Relaxed crystal structures

AgBiS2 (R-3m), relaxed in r2SCAN+rVV10:
{"group": "R-3m", "cell": {"a": 4.011, "c": 18.83}, "sites": [["Ag", "3a", 0, 0, 0], ["Bi", "3b", 0, 0, 0.5], ["S", "6c", 0, 0, 0.2532]]}

AgInS2 (R-3m), relaxed in r2SCAN+rVV10:
{"group": "R-3m", "cell": {"a": 3.771, "c": 19.123}, "sites": [["Ag", "3a", 0, 0, 0], ["In", "3b", 0, 0, 0.5], ["S", "6c", 0, 0, 0.2448]]}

AgInO2 (R-3m), relaxed in r2SCAN+rVV10:
{"group": "R-3m", "cell": {"a": 3.267, "c": 18.919}, "sites": [["Ag", "3a", 0, 0, 0], ["In", "3b", 0, 0, 0.5], ["O", "6c", 0, 0, 0.1097]]}

Ag2YBiS4 (R-3m), relaxed in r2SCAN+rVV10:
{"group": "R-3m", "cell": {"a": 4.001, "c": 37.127}, "sites": [["Bi", "3a", 0, 0, 0], ["Y", "3b", 0, 0, 0.5], ["Ag", "6c", 0, 0, 0.2476], ["S", "6c", 0, 0, 0.3773], ["S", "6c", 0, 0, 0.1269]]}

Ag2LuBiS4 (R-3m), relaxed in r2SCAN+rVV10:
{"group": "R-3m", "cell": {"a": 3.946, "c": 37.472}, "sites": [["Bi", "3a", 0, 0, 0], ["Lu", "3b", 0, 0, 0.5], ["Ag", "6c", 0, 0, 0.2471], ["S", "6c", 0, 0, 0.3777], ["S", "6c", 0, 0, 0.1283]]}

Ag3BiS2Br2 (R-3m), relaxed in r2SCAN+rVV10:
{"group": "R-3m", "cell": {"a": 4.025, "c": 38.699}, "sites": [["Bi", "3a", 0, 0, 0], ["Ag", "3b", 0, 0, 0.5], ["Ag", "6c", 0, 0, 0.2543], ["S", "6c", 0, 0, 0.3752], ["Br", "6c", 0, 0, 0.1235]]}

Ag3BiS2Cl2 (R-3m), relaxed in r2SCAN+rVV10:
{"group": "R-3m", "cell": {"a": 3.988, "c": 37.118}, "sites": [["Bi", "3a", 0, 0, 0], ["Ag", "3b", 0, 0, 0.5], ["Ag", "6c", 0, 0, 0.2502], ["S", "6c", 0, 0, 0.3774], ["Cl", "6c", 0, 0, 0.1259]]}

AgRhO2 (R-3m), relaxed in r2SCAN+rVV10:
{"group": "R-3m", "cell": {"a": 3.058, "c": 18.657}, "sites": [["Ag", "3a", 0, 0, 0], ["Rh", "3b", 0, 0, 0.5], ["O", "6c", 0, 0, 0.1122]]}
